Relaxed point defects in ZrHfCa2N4 (P2/m)

Each is one defect in a periodic cell, named by the atoms that it adds and removes. Nearby atoms may have rearranged, and its site needn't be the most stable one. Unless it was free, the lattice is the bulk crystal's, which may come from another functional.

One N vacancy (Ca24Hf12N47Zr12), relaxed in r2SCAN:
95
Lattice="-11.4122 0 -0.001 1.9028 9.8828 -5.5893 0 -19.7656 0" pbc="T T T"
Hf -0.934 -8.236 -5.578
Zr -3.772 -6.573 -5.585
Hf -6.659 -4.954 -5.583
Hf -0.97 -4.92 -5.583
Zr -9.499 -3.26 -5.589
Hf -6.655 -1.648 -5.589
Hf -0.953 -1.644 -5.588
Zr -3.801 0.001 -5.586
Zr 1.899 0.008 -5.582
Hf -0.954 1.647 -5.588
Zr -3.801 3.293 -5.586
Zr 1.899 3.287 -5.582
Hf -6.655 4.942 -5.589
Hf -0.953 4.938 -5.588
Zr -9.499 6.555 -5.589
Hf -6.659 8.249 -5.583
Hf -0.97 8.214 -5.583
Zr -3.772 9.867 -5.585
N -8.552 -11.517 -4.395
N -2.836 -11.525 -4.389
N -5.721 -9.872 -4.398
N 0.002 -9.881 -4.396
N -2.832 -8.236 -4.391
N -5.721 -6.599 -4.398
N 0.002 -6.59 -4.396
N -8.552 -4.955 -4.395
N -2.836 -4.946 -4.389
N -5.713 -3.296 -4.394
N -0.016 -3.293 -4.393
N -8.55 -1.653 -4.388
N -2.843 -1.645 -4.391
N -5.719 -0.002 -4.392
N -0.01 0 -4.391
N -8.55 1.647 -4.387
N -2.842 1.647 -4.388
N -5.719 3.296 -4.392
N -0.01 3.294 -4.391
N -8.55 4.947 -4.388
N -2.843 4.939 -4.391
N -5.713 6.59 -4.394
N -0.016 6.587 -4.393
Ca -4.757 -14.821 -2.796
Ca -7.608 -13.179 -2.792
Ca -1.903 -13.174 -2.796
Ca -10.455 -11.521 -2.802
Ca -4.749 -11.531 -2.793
Ca -7.589 -9.911 -2.765
Ca -1.903 -9.884 -2.79
Ca -4.757 -8.236 -2.801
Ca 0.914 -8.236 -2.759
Ca -7.589 -6.56 -2.765
Ca -1.903 -6.588 -2.79
Ca -10.455 -4.95 -2.802
Ca -4.749 -4.94 -2.793
Ca -7.608 -3.292 -2.792
Ca -1.903 -3.297 -2.796
Ca -4.757 -1.65 -2.796
Ca 0.955 -1.658 -2.807
Ca -7.601 -0.01 -2.809
Ca -1.915 0.001 -2.808
Ca -10.462 1.647 -2.778
Ca -4.752 1.647 -2.796
Ca -7.601 3.304 -2.809
Ca -1.915 3.293 -2.808
Ca 0.955 4.952 -2.807
N -9.506 -16.488 -1.171
N -3.799 -16.468 -1.195
N -6.667 -14.823 -1.197
N -0.956 -14.84 -1.201
N -9.503 -13.175 -1.195
N -3.787 -13.18 -1.195
N -6.67 -11.529 -1.203
N -0.959 -11.532 -1.196
N -9.496 -9.88 -1.197
N -3.793 -9.882 -1.195
N -6.671 -8.236 -1.2
N -0.956 -8.236 -1.2
N -9.496 -6.591 -1.197
N -3.793 -6.589 -1.195
N -6.67 -4.942 -1.203
N -0.959 -4.939 -1.196
N -9.503 -3.296 -1.195
N -3.787 -3.291 -1.195
N -6.667 -1.649 -1.197
N -0.956 -1.631 -1.201
N -9.506 0.017 -1.171
N -3.799 -0.003 -1.195
N -6.685 1.647 -1.201
N -0.945 1.647 -1.175
Hf -8.453 -18.118 -0.066
Zr -0.05 -16.384 -0.063
Zr -0.05 -0.087 -0.063
Zr -5.72 -13.172 -0.002
Hf -8.557 -8.236 -0.002
Zr -5.72 -3.3 -0.002
